Relaxed point defects in SiC (F-43m)

Each is one defect in a periodic cell, named by the atoms that it adds and removes. Nearby atoms may have rearranged, and its site needn't be the most stable one. Unless it was free, the lattice is the bulk crystal's, which may come from another functional.

One C vacancy (C35Si36, charge -2), loosely relaxed in r2SCAN+rVV10:
71
Lattice="0 -4.3523 8.7047 8.7047 0 4.3523 -4.3523 8.7047 0" pbc="T T T"
C -1.093 3.27 1.09
Si -0.017 1.996 2.134
Si 2.186 0.161 2.151
Si -2.167 4.35 2.175
Si 2.169 4.32 2.169
Si -0.002 6.531 2.177
C 1.085 3.229 3.246
C 1.101 -1.064 3.259
C -1.14 1.067 3.326
C 3.321 1.098 3.326
C -1.085 5.437 3.266
C 3.259 5.438 3.26
C 1.096 7.619 3.266
Si 6.534 2.189 4.349
Si 0.009 4.329 4.326
Si -2.172 6.542 4.342
Si -0.002 0.001 4.351
Si 4.372 0 4.372
Si 2.185 2.175 4.352
Si 4.352 4.363 4.355
Si 2.217 6.557 4.351
C 3.274 -1.093 5.443
C 1.098 1.083 5.44
C -1.086 3.252 5.43
C 3.272 3.267 5.449
C -3.261 5.445 5.442
C 1.119 5.445 5.414
C 5.438 5.448 5.444
C 3.306 7.666 5.435
C 5.461 1.091 5.454
Si -0.009 -2.163 6.528
Si 2.175 -0.021 6.543
Si 6.542 0 6.54
Si 0.005 2.17 6.525
Si 4.359 2.17 6.534
Si -2.169 4.341 6.524
Si 2.188 4.363 6.525
Si 0.013 6.511 6.514
Si 4.366 6.567 6.523
C 1.085 -1.102 7.62
C 5.432 -1.097 7.611
C -1.086 1.094 7.62
C 3.265 1.077 7.618
C -3.267 3.291 7.636
C 1.104 3.257 7.612
C 5.438 3.266 7.624
C -1.033 5.404 7.554
C 3.27 5.456 7.615
Si 0.076 -4.082 8.743
Si 2.109 -2.42 8.701
Si 6.523 -2.172 8.704
Si 0.005 -0.015 8.706
Si 4.318 -0.035 8.711
Si -2.18 2.2 8.71
Si 2.182 2.167 8.708
Si 6.512 2.162 8.721
Si -0.004 4.344 8.694
Si 4.354 4.364 8.708
C 5.427 -3.266 9.782
C 3.222 -1.142 9.785
C 7.608 -1.081 9.788
C 1.095 1.082 9.796
C 5.406 1.086 9.813
C -1.08 3.262 9.797
C 3.262 3.269 9.793
Si 4.341 -2.179 10.883
Si 6.523 0.011 10.884
Si 4.35 2.196 10.911
Si 2.17 4.363 10.875
C 7.569 -3.233 11.919
C 5.432 -1.077 11.968

One C vacancy (C35Si36, charge -1, atomic moments summing to 0.4 μB), loosely relaxed in r2SCAN+rVV10:
71
Lattice="0 -4.3523 8.7047 8.7047 0 4.3523 -4.3523 8.7047 0" pbc="T T T"
Si -0.054 0.158 0.068
C -1.112 3.273 1.085
Si 2.264 0.147 2.09
Si -0.083 2.042 2.119
Si 2.174 4.327 2.172
Si -2.182 4.355 2.175
Si 0.005 6.523 2.175
C 1.105 -1.025 3.205
C 1.079 3.209 3.225
C -1.146 1.068 3.312
C 3.32 1.104 3.304
C -1.09 5.437 3.257
C 3.256 5.438 3.265
C 1.089 7.614 3.263
Si 0.003 0.008 4.342
Si 2.182 2.165 4.348
Si 6.517 2.192 4.346
Si -0.004 4.325 4.325
Si 2.184 6.532 4.346
Si -2.172 6.555 4.325
Si 4.366 -0.002 4.367
Si 4.352 4.363 4.352
C 3.27 -1.094 5.44
C 1.097 1.072 5.447
C 5.451 1.089 5.449
C -1.092 3.254 5.438
C 3.269 3.265 5.439
C 1.101 5.431 5.414
C -3.261 5.456 5.431
C 5.437 5.451 5.439
C 3.25 7.627 5.442
Si 0 -2.175 6.538
Si 6.517 -0.008 6.546
Si 0.009 2.17 6.527
Si 4.352 2.171 6.531
Si -2.172 4.359 6.53
Si 2.187 4.359 6.52
Si 0.011 6.512 6.515
Si 4.359 6.561 6.514
Si 2.18 -0.032 6.556
C 5.428 -1.097 7.619
C -1.079 1.093 7.622
C 3.268 1.076 7.622
C 1.112 3.254 7.608
C 5.432 3.268 7.621
C -1.034 5.409 7.573
C 3.272 5.457 7.61
C 1.099 -1.145 7.668
C -3.274 3.316 7.66
Si 6.531 -2.172 8.705
Si 0.007 -0.018 8.716
Si 4.342 -0.01 8.716
Si -2.175 2.197 8.711
Si 2.186 2.166 8.708
Si 6.509 2.172 8.72
Si 0.021 4.339 8.686
Si 4.352 4.366 8.704
Si 2.24 -2.348 8.775
C 5.436 -3.263 9.784
C 3.271 -1.101 9.802
C 7.623 -1.082 9.792
C 1.097 1.079 9.797
C 5.419 1.098 9.82
C -1.057 3.256 9.783
C 3.264 3.271 9.794
Si 4.366 -2.165 10.889
Si 6.534 0.015 10.884
Si 4.345 2.199 10.911
Si 2.166 4.356 10.873
C 7.566 -3.24 11.931
C 5.442 -1.07 11.968

One Si vacancy (C36Si35, charge -4), relaxed in r2SCAN+rVV10:
71
Lattice="0 -4.3523 8.7047 8.7047 0 4.3523 -4.3523 8.7047 0" pbc="T T T"
C -1.084 3.265 1.089
C 1.181 1.175 1.179
Si 2.144 0.035 2.142
Si 0.041 2.145 2.138
Si -2.172 4.354 2.162
Si 2.189 4.359 2.188
Si 0.001 6.543 2.178
C 1.093 -1.089 3.262
C -1.079 1.099 3.251
C 3.288 1.079 3.288
C 1.088 3.29 3.277
C -1.089 5.444 3.263
C 3.257 5.452 3.268
C 1.089 7.617 3.268
Si -0.001 0.007 4.327
Si 6.566 2.149 4.314
Si 2.183 2.185 4.341
Si 4.35 4.379 4.348
Si 4.375 0.006 4.36
Si -2.163 2.168 4.35
Si 0.005 4.354 4.357
Si -2.189 6.529 4.353
Si 2.211 6.568 4.391
C 3.267 -1.09 5.442
C 1.095 1.09 5.433
C 5.453 1.092 5.447
C -1.077 3.271 5.421
C 3.266 3.273 5.446
C -3.264 5.437 5.44
C 1.065 5.429 5.439
C 5.442 5.442 5.445
C 3.179 7.525 5.531
Si 2.171 -0.009 6.532
Si 6.571 -0.034 6.494
Si -0.011 2.174 6.524
Si 4.365 2.175 6.523
Si 2.171 4.364 6.534
Si -0.002 6.52 6.54
Si 4.319 6.563 6.495
Si -0.036 -2.209 6.558
Si -2.217 4.315 6.564
C -3.177 3.171 7.53
C 1.098 -1.097 7.613
C 5.422 -1.079 7.624
C -1.064 1.066 7.625
C 3.262 1.092 7.613
C 1.08 3.261 7.618
C 5.446 3.264 7.618
C -1.102 5.438 7.612
C 3.273 5.418 7.639
Si 2.144 -2.215 8.741
Si 6.522 -2.176 8.703
Si 0.008 -0.019 8.7
Si 4.36 -0.001 8.709
Si -2.211 2.21 8.671
Si 2.181 2.183 8.715
Si 4.349 4.346 8.725
Si -0.027 4.358 8.702
C 5.413 -3.275 9.772
C 3.274 -1.061 9.787
C 7.628 -1.068 9.764
C 1.089 1.088 9.795
C 5.437 1.078 9.768
C -1.091 3.26 9.795
C 3.262 3.255 9.802
Si 4.351 -2.167 10.881
Si 6.531 0.004 10.872
Si 4.389 2.209 10.919
Si 2.208 4.389 10.917
C 7.522 -3.169 11.874
C 5.423 -1.06 11.977

One Si vacancy (C36Si35, charge -2, atomic moments summing to 1.1 μB), loosely relaxed in r2SCAN+rVV10:
71
Lattice="0 -4.3523 8.7047 8.7047 0 4.3523 -4.3523 8.7047 0" pbc="T T T"
C -1.088 3.272 1.093
C 1.184 1.193 1.162
Si 0.013 2.16 2.149
Si 2.151 0.012 2.152
Si -2.176 4.354 2.176
Si 2.18 4.353 2.186
Si 0.005 6.536 2.185
C -1.085 1.092 3.248
C 1.085 -1.089 3.257
C 3.272 1.086 3.274
C 1.082 3.28 3.273
C -1.09 5.443 3.266
C 3.254 5.437 3.272
C 1.093 7.614 3.272
Si 0 0.008 4.332
Si 2.177 2.184 4.346
Si 6.553 2.166 4.346
Si -2.182 6.537 4.347
Si 4.366 0.005 4.354
Si -0.003 4.353 4.358
Si 4.35 4.364 4.354
Si 2.201 6.548 4.389
C 3.267 -1.086 5.439
C 1.09 1.093 5.435
C 5.45 1.088 5.442
C -1.09 3.258 5.43
C 3.265 3.268 5.445
C -3.263 5.446 5.438
C 1.065 5.423 5.441
C 5.437 5.434 5.452
C 3.195 7.521 5.508
Si -0.004 -2.176 6.539
Si 4.358 -2.176 6.532
Si 2.177 0.003 6.526
Si 6.571 -0.031 6.487
Si -0.006 2.175 6.528
Si 4.362 2.174 6.525
Si -2.187 4.363 6.539
Si 2.173 4.36 6.535
Si 4.32 6.55 6.502
C -3.161 3.156 7.518
C 1.098 -1.079 7.611
C 5.429 -1.082 7.623
C -1.081 1.079 7.621
C 3.265 1.093 7.615
C 1.083 3.26 7.62
C 5.441 3.262 7.62
C -1.089 5.445 7.616
C 3.271 5.42 7.639
Si 2.164 -2.183 8.711
Si 6.527 -2.176 8.702
Si 0.005 -0.006 8.706
Si 4.359 -0.001 8.703
Si -2.189 2.18 8.722
Si 2.177 2.177 8.711
Si 6.533 2.168 8.697
Si 4.35 4.348 8.718
Si -0.01 4.355 8.707
C 5.43 -3.269 9.788
C 3.274 -1.068 9.792
C 7.622 -1.069 9.773
C 1.088 1.088 9.797
C 5.439 1.088 9.786
C -1.087 3.261 9.799
C 3.262 3.256 9.801
Si 4.351 -2.171 10.881
Si 6.529 0.001 10.877
Si 4.34 2.178 10.9
Si 2.197 4.36 10.908
C 7.537 -3.153 11.87
C 5.432 -1.075 11.973

One interstitial C atom (C37Si36, charge +2), loosely relaxed in r2SCAN+rVV10:
73
Lattice="0 -4.3523 8.7047 8.7047 0 4.3523 -4.3523 8.7047 0" pbc="T T T"
C 1.077 0.45 1.099
C 1.095 1.729 1.079
C -1.136 3.319 1.076
Si -2.218 4.391 2.189
Si 0.035 6.49 2.181
Si 2.319 -0.22 2.325
Si -0.145 2.396 2.319
C 1.073 -1.14 3.318
C -1.081 1.102 3.256
C 3.257 1.079 3.254
C 1.098 3.316 3.306
C -1.09 5.442 3.274
C 3.267 5.441 3.265
C 1.089 7.609 3.263
Si 4.35 4.348 4.35
Si 2.144 6.494 4.349
Si 0.001 0.007 4.365
Si 4.37 -0.003 4.363
Si -2.185 2.194 4.367
Si 2.173 2.181 4.357
Si 6.517 2.177 4.357
Si -0.014 4.38 4.394
Si -2.171 6.497 4.398
C 3.27 -1.085 5.443
C 1.08 1.108 5.426
C 5.439 1.095 5.441
C 3.264 3.264 5.434
C 5.423 5.455 5.436
C -1.094 3.273 5.451
C -3.27 5.423 5.458
C 1.084 5.436 5.459
C 3.213 7.569 5.456
Si 0.004 -2.178 6.518
Si 4.374 -2.163 6.525
Si 2.186 0.046 6.488
Si 6.52 0.012 6.521
Si -0.004 2.185 6.53
Si 4.352 2.189 6.526
Si 2.178 4.343 6.535
Si -2.183 4.355 6.535
Si 4.335 6.502 6.543
C 5.453 -1.079 7.616
C 1.08 -1.034 7.563
C -1.09 1.087 7.605
C 3.269 1.097 7.608
C -3.254 3.215 7.577
C 1.082 3.264 7.616
C 5.437 3.27 7.62
C 3.258 5.427 7.625
C -1.09 5.454 7.628
Si 2.326 -1.954 8.555
Si 6.535 -2.175 8.703
Si -0.005 0.026 8.692
Si 4.392 0.036 8.685
Si -2.172 2.148 8.697
Si 2.175 2.177 8.696
Si 4.346 4.346 8.711
Si 0.015 4.355 8.71
C 5.444 -3.262 9.79
C 7.617 -1.09 9.792
C 3.32 -1.039 9.8
C 1.102 1.071 9.785
C 5.458 1.087 9.787
C -1.044 3.212 9.781
C 3.26 3.255 9.791
Si 4.345 2.145 10.845
Si 4.368 -2.18 10.873
Si 2.191 0.02 10.883
Si 6.532 -0.008 10.88
Si 2.165 4.344 10.863
C 7.62 -3.272 11.976
C 5.44 -1.094 11.967
Si 4.202 4.139 12.914

One interstitial C atom (C37Si36, charge +4), loosely relaxed in r2SCAN+rVV10:
73
Lattice="0 -4.3523 8.7047 8.7047 0 4.3523 -4.3523 8.7047 0" pbc="T T T"
Si 0.001 0.014 0.007
C 1.087 1.083 1.113
C -1.089 3.255 1.126
Si 0.082 2.25 2.141
Si 2.224 0.008 2.175
Si -2.165 4.397 2.179
Si 0.02 6.542 2.186
C 1.136 -1.103 3.235
C 3.281 1.098 3.274
C 1.1 3.26 3.291
C -1.069 5.449 3.267
C 3.297 5.431 3.262
C 1.107 7.628 3.269
C -1.211 0.968 3.491
Si 0.245 -0.002 4.344
Si -2.187 2.414 4.345
Si -2.143 6.528 4.346
Si 4.361 -0.001 4.352
Si 2.223 2.198 4.364
Si 6.536 2.162 4.392
Si 0.025 4.382 4.351
Si 4.355 4.363 4.394
Si 2.177 6.536 4.351
C 3.263 -1.084 5.431
C 1.107 5.438 5.43
C -3.279 5.481 5.433
C 5.449 5.46 5.445
C 3.273 7.629 5.442
C 1.138 1.116 5.465
C 5.446 1.094 5.464
C -1.072 3.315 5.462
C 3.276 3.279 5.46
Si 6.453 -0.078 6.474
Si 2.214 0.007 6.538
Si 0.014 2.191 6.546
Si 4.354 2.191 6.535
Si 2.174 4.352 6.526
Si -0.034 6.493 6.487
Si 4.36 6.536 6.524
Si 0.065 -2.196 6.596
Si -2.177 4.387 6.551
C 1.089 -1.057 7.622
C 5.386 -1.142 7.565
C 3.285 1.102 7.632
C -3.243 3.27 7.619
C 1.099 3.271 7.625
C 5.419 3.325 7.601
C -1.098 5.441 7.629
C 3.266 5.464 7.618
C -1.065 1.108 7.674
Si 6.449 -2.235 8.627
Si 4.298 -0.075 8.634
Si 2.187 -2.174 8.71
Si -2.162 2.205 8.744
Si 2.181 2.176 8.712
Si 0.002 4.349 8.703
Si 4.337 4.392 8.709
Si 0.032 0.017 8.75
C 6.877 0.334 9.054
C 7.5 -0.872 9.678
C 5.663 0.965 9.675
C 5.457 -3.257 9.799
C 3.276 -1.086 9.803
C 1.11 1.097 9.814
C -1.065 3.278 9.802
C 3.294 3.258 9.786
Si 4.361 -2.183 10.893
Si 2.192 0.011 10.881
Si 2.183 4.356 10.888
Si 4.312 2.248 10.953
Si 6.523 -0.005 11.127
C 7.616 -3.233 11.961
C 5.425 -1.112 12.027

One interstitial C atom (C37Si36, charge -2), loosely relaxed in r2SCAN+rVV10:
73
Lattice="0 -4.3523 8.7047 8.7047 0 4.3523 -4.3523 8.7047 0" pbc="T T T"
C -1.109 3.336 1.095
C 1.611 1.207 1.6
Si 0.055 2.178 2.12
Si -2.18 4.382 2.179
Si 0.019 6.477 2.182
Si 2.359 -0.129 2.357
C 1.106 -1.15 3.316
C -1.044 1.091 3.25
C 1.084 3.326 3.278
C -1.091 5.437 3.289
C 3.266 5.433 3.26
C 1.089 7.583 3.268
C 3.396 1.062 3.386
Si 0.026 0.009 4.34
Si -2.146 2.179 4.334
Si 2.186 2.177 4.315
Si 4.355 4.357 4.346
Si 4.428 -0.013 4.42
Si 6.555 2.18 4.351
Si 0.003 4.364 4.368
Si -2.17 6.495 4.4
Si 2.161 6.485 4.361
C 1.101 1.109 5.415
C -1.093 3.273 5.445
C 3.268 3.271 5.438
C 5.423 5.447 5.448
C 3.234 7.567 5.436
C 3.278 -1.096 5.465
C 5.497 1.093 5.479
C -3.275 5.422 5.47
C 1.069 5.437 5.471
Si 2.179 0.03 6.512
Si 6.572 0.009 6.536
Si -0.003 2.176 6.514
Si 4.372 2.186 6.523
Si 2.174 4.351 6.534
Si 4.358 6.528 6.53
Si -0.007 -2.178 6.551
Si 4.338 -2.185 6.568
Si -2.202 4.345 6.552
C 5.449 -1.079 7.615
C 1.096 -1.026 7.585
C -1.098 1.102 7.604
C 3.277 1.104 7.595
C -3.289 3.208 7.587
C 1.076 3.262 7.614
C 5.447 3.277 7.62
C -1.131 5.429 7.635
C 3.262 5.439 7.624
Si 6.52 -2.174 8.708
Si -0.005 0.019 8.693
Si 4.363 0.022 8.692
Si -2.195 2.166 8.712
Si 2.171 2.164 8.689
Si -0.047 4.345 8.703
Si 4.349 4.353 8.713
Si 2.125 -2.179 8.754
C 0.568 -3.113 9.288
C 5.387 -3.271 9.752
C 7.622 -1.082 9.784
C 3.285 -1.033 9.772
C 1.104 1.079 9.784
C 5.461 1.092 9.761
C -1.056 3.192 9.807
C 3.248 3.249 9.775
Si 2.103 4.339 10.82
Si 4.325 -2.183 10.876
Si 2.185 0.004 10.874
Si 6.53 0.007 10.87
Si 4.349 2.141 10.85
C 7.487 -3.281 11.845
C 5.44 -1.081 11.961
Si 4.171 4.248 12.882

One interstitial C atom (C37Si36, charge +3, atomic moments summing to 0.6 μB), relaxed in r2SCAN+rVV10:
73
Lattice="0 -4.3523 8.7047 8.7047 0 4.3523 -4.3523 8.7047 0" pbc="T T T"
C 1.075 1.085 1.119
C -1.088 3.247 1.131
Si 2.214 0.01 2.172
Si 0.048 2.217 2.193
Si -2.166 4.389 2.178
Si 0.019 6.543 2.185
C 1.127 -1.102 3.239
C 3.277 1.095 3.271
C 1.103 3.266 3.29
C -1.071 5.448 3.266
C 3.304 5.432 3.253
C 1.107 7.625 3.267
C -1.2 0.98 3.425
Si 0.22 0 4.348
Si 4.359 -0.001 4.35
Si -2.183 2.392 4.35
Si -2.147 6.53 4.349
Si 2.187 6.536 4.345
Si 2.218 2.196 4.363
Si 6.534 2.161 4.388
Si 0.025 4.382 4.354
Si 4.355 4.361 4.387
C 3.264 -1.084 5.434
C 1.108 5.442 5.43
C -3.284 5.485 5.434
C 5.449 5.457 5.445
C 3.27 7.627 5.435
C 1.131 1.112 5.461
C 5.44 1.089 5.454
C -1.077 3.313 5.461
C 3.277 3.274 5.456
Si 6.47 -0.059 6.488
Si 2.209 0.007 6.541
Si 0.009 2.186 6.543
Si 4.354 2.182 6.533
Si 2.176 4.353 6.526
Si -0.022 6.504 6.499
Si 4.353 6.535 6.521
Si 0.039 -2.155 6.571
Si -2.181 4.394 6.551
C 1.092 -1.06 7.628
C 5.4 -1.129 7.578
C 3.279 1.097 7.627
C -3.242 3.276 7.622
C 1.097 3.268 7.622
C 5.422 3.315 7.603
C -1.096 5.445 7.63
C 3.263 5.455 7.611
C -1.068 1.103 7.672
Si 6.47 -2.218 8.646
Si 0 -4.337 8.708
Si 2.18 -2.173 8.718
Si 4.315 -0.057 8.652
Si -2.164 2.204 8.741
Si 2.183 2.176 8.711
Si 0.004 4.351 8.704
Si 4.336 4.39 8.707
Si 0.029 0.008 8.753
C 6.954 0.416 9.128
C 7.508 -0.928 9.684
C 5.605 0.975 9.685
C 5.453 -3.266 9.794
C 3.273 -1.091 9.801
C 1.107 1.095 9.814
C -1.069 3.276 9.801
C 3.3 3.253 9.788
Si 4.36 -2.186 10.884
Si 2.194 0.006 10.881
Si 4.359 2.222 10.926
Si 2.187 4.353 10.884
Si 6.527 -0.004 11.103
C 7.616 -3.229 11.955
C 5.428 -1.11 12.016

One interstitial C atom (C37Si36, charge -1, atomic moments summing to 0.6 μB), loosely relaxed in r2SCAN+rVV10:
73
Lattice="0 -4.3523 8.7047 8.7047 0 4.3523 -4.3523 8.7047 0" pbc="T T T"
C -1.11 3.32 1.087
C 1.607 1.192 1.57
Si -0.011 2.185 2.165
Si -2.186 4.377 2.178
Si 0.019 6.48 2.184
Si 2.378 -0.111 2.384
C 1.112 -1.137 3.309
C -1.06 1.079 3.261
C 1.09 3.293 3.264
C -1.088 5.429 3.283
C 3.263 5.431 3.259
C 1.091 7.588 3.268
C 3.4 1.074 3.392
Si 0.025 0.005 4.348
Si -2.161 2.177 4.344
Si 2.193 2.174 4.339
Si 6.535 2.181 4.344
Si 4.353 4.358 4.349
Si 4.431 -0.013 4.422
Si 0.002 4.352 4.363
Si -2.167 6.492 4.395
Si 2.164 6.488 4.356
C 1.098 1.104 5.422
C -1.094 3.266 5.443
C 3.27 3.272 5.443
C 5.426 5.447 5.446
C 3.244 7.582 5.431
C 3.279 -1.098 5.46
C 5.492 1.093 5.48
C -3.276 5.423 5.463
C 1.074 5.428 5.457
Si -0.014 -2.176 6.533
Si 2.181 0.025 6.511
Si 6.561 0.001 6.536
Si -0.002 2.176 6.519
Si 4.368 2.184 6.528
Si -2.201 4.342 6.541
Si 2.176 4.351 6.536
Si 4.362 6.532 6.528
Si 4.347 -2.189 6.55
C 5.445 -1.086 7.613
C 1.09 -1.037 7.584
C -1.099 1.105 7.609
C 3.274 1.097 7.6
C -3.292 3.228 7.597
C 1.077 3.262 7.615
C 5.445 3.273 7.62
C -1.116 5.42 7.619
C 3.264 5.444 7.62
Si 2.168 -2.169 8.691
Si 6.522 -2.174 8.705
Si -0.006 0.02 8.692
Si 4.361 0.015 8.693
Si -2.195 2.173 8.717
Si 2.171 2.166 8.69
Si -0.036 4.345 8.705
Si 4.347 4.353 8.71
C 0.605 -3.097 9.32
C 5.394 -3.268 9.754
C 3.275 -1.053 9.777
C 7.619 -1.079 9.783
C 1.1 1.078 9.784
C 5.451 1.088 9.769
C -1.063 3.211 9.814
C 3.248 3.252 9.777
Si 2.107 4.342 10.821
Si 4.342 -2.183 10.882
Si 2.183 0.003 10.871
Si 6.53 0.009 10.874
Si 4.344 2.147 10.855
C 7.492 -3.271 11.852
C 5.438 -1.076 11.962
Si 4.167 4.277 12.883

One C vacancy (C71Si72, charge +2), relaxed in r2SCAN+rVV10:
143
Lattice="-8.7047 -6.5285 6.5285 -8.7047 -6.5285 -6.5285 8.7047 -6.5285 6.5285" pbc="T T T"
C -9.782 -7.606 -5.427
Si -6.462 -6.594 -4.285
C -9.793 -9.792 -3.263
C -5.442 -9.788 -3.267
C -7.629 -7.606 -3.274
C -5.451 -5.426 -3.274
Si -4.355 -10.88 -2.174
Si -10.879 -8.704 -2.176
Si -6.52 -8.712 -2.167
Si -8.704 -6.529 -2.16
Si -4.344 -6.535 -2.169
C -5.441 -11.967 -1.089
C -11.97 -9.795 -1.086
C -7.617 -9.788 -1.091
C -3.263 -9.792 -1.088
C -9.792 -7.617 -1.088
C -5.441 -7.612 -1.091
C -3.267 -5.437 -1.091
Si -8.704 -13.056 0.001
Si -4.36 -13.056 0.001
Si -10.873 -10.88 0.001
Si -6.53 -10.881 0.002
Si -2.191 -10.881 0.001
Si -8.703 -8.705 0.004
Si -4.355 -8.706 0.001
Si 0.001 -8.688 -0.001
Si -6.528 -6.528 0.006
Si -2.176 -6.527 -0.002
Si -4.353 -4.35 0.001
Si 0 -4.357 0
Si -2.185 -2.182 -0.008
C -11.968 -11.968 1.088
C -7.617 -11.969 1.088
C -3.265 -11.968 1.088
C -9.793 -9.792 1.09
C -5.44 -9.791 1.088
C -1.077 -9.803 1.075
C -7.617 -7.615 1.089
C -3.261 -7.62 1.085
C 1.088 -7.615 1.088
C -5.437 -5.44 1.088
C -1.092 -5.44 1.088
C -3.262 -3.26 1.092
C 1.088 -3.265 1.089
Si -13.049 -15.239 2.184
Si -4.355 -15.231 2.176
Si -10.873 -13.057 2.176
Si -6.53 -13.056 2.176
Si -2.192 -13.056 2.176
Si -13.041 -10.881 2.176
Si -8.703 -10.882 2.176
Si -4.36 -10.881 2.177
Si -0.067 -10.814 2.243
Si -10.878 -8.706 2.177
Si -6.53 -8.706 2.175
Si -2.185 -8.698 2.184
Si 2.174 -8.688 2.177
Si -8.706 -6.528 2.172
Si -4.353 -6.53 2.175
Si -0.001 -6.523 2.176
Si -2.176 -4.352 2.178
Si 2.177 -4.357 2.177
Si 0 -2.192 2.177
C -11.97 -14.143 3.263
C -7.617 -14.149 3.268
C -3.263 -14.145 3.265
C -9.793 -11.968 3.266
C -5.441 -11.97 3.266
C -1.077 -11.982 3.254
C -11.97 -9.792 3.265
C -7.616 -9.789 3.269
C -3.263 -9.795 3.263
C 1.1 -9.803 3.255
C -9.792 -7.613 3.268
C -5.441 -7.617 3.265
C -1.087 -7.619 3.261
C 3.263 -7.616 3.265
C -3.267 -5.444 3.268
C 1.087 -5.44 3.264
Si -6.52 -15.225 4.344
Si -8.714 -8.713 4.345
Si -6.53 -6.529 4.337
Si -4.344 -4.344 4.345
Si -10.879 -15.233 4.352
Si -8.703 -13.055 4.351
Si -4.354 -13.057 4.351
Si -10.878 -10.88 4.351
Si -6.53 -10.883 4.352
Si -2.185 -10.873 4.36
Si 2.175 -10.88 4.369
Si -4.355 -8.705 4.353
Si -0.009 -8.696 4.36
Si 4.35 -8.704 4.352
Si -2.174 -6.528 4.354
Si 2.174 -6.525 4.354
Si 0.001 -4.354 4.354
C -9.792 -14.145 5.44
C -5.441 -14.149 5.444
C -7.617 -11.969 5.442
C -3.262 -11.972 5.438
C 1.088 -11.969 5.442
C -9.792 -9.789 5.444
C -5.441 -9.792 5.44
C -1.088 -9.796 5.437
C 3.264 -9.791 5.44
C -3.265 -7.617 5.44
C 1.088 -7.62 5.436
C 5.441 -7.614 5.443
C -1.089 -5.441 5.439
C -9.783 -18.484 5.45
C -7.628 -16.331 5.45
C -7.605 -7.606 5.451
C -5.451 -5.453 5.451
Si -6.461 -17.343 6.462
Si -4.344 -15.227 6.522
Si -6.527 -13.052 6.529
Si -2.176 -13.059 6.53
Si -4.352 -10.881 6.527
Si -0.002 -10.881 6.534
Si -6.53 -8.72 6.528
Si -2.174 -8.703 6.529
Si 2.174 -8.703 6.531
Si -8.773 -6.595 6.461
Si -4.336 -6.528 6.529
C -5.451 -16.331 7.631
C -3.267 -14.149 7.621
C -5.437 -11.969 7.617
C -1.092 -11.969 7.617
C -3.268 -9.789 7.614
C 1.088 -9.793 7.616
C -5.451 -7.606 7.603
C -1.088 -7.617 7.615
C 3.264 -7.617 7.618
Si -4.352 -13.056 8.707
Si -2.177 -10.879 8.704
Si 2.176 -10.881 8.699
Si 0.001 -8.703 8.702
C -3.262 -11.965 9.797
C 1.088 -11.968 9.792
C -1.088 -9.792 9.793
C 3.263 -9.796 9.796
Si -2.185 -13.064 10.874
Si 0 -10.88 10.865
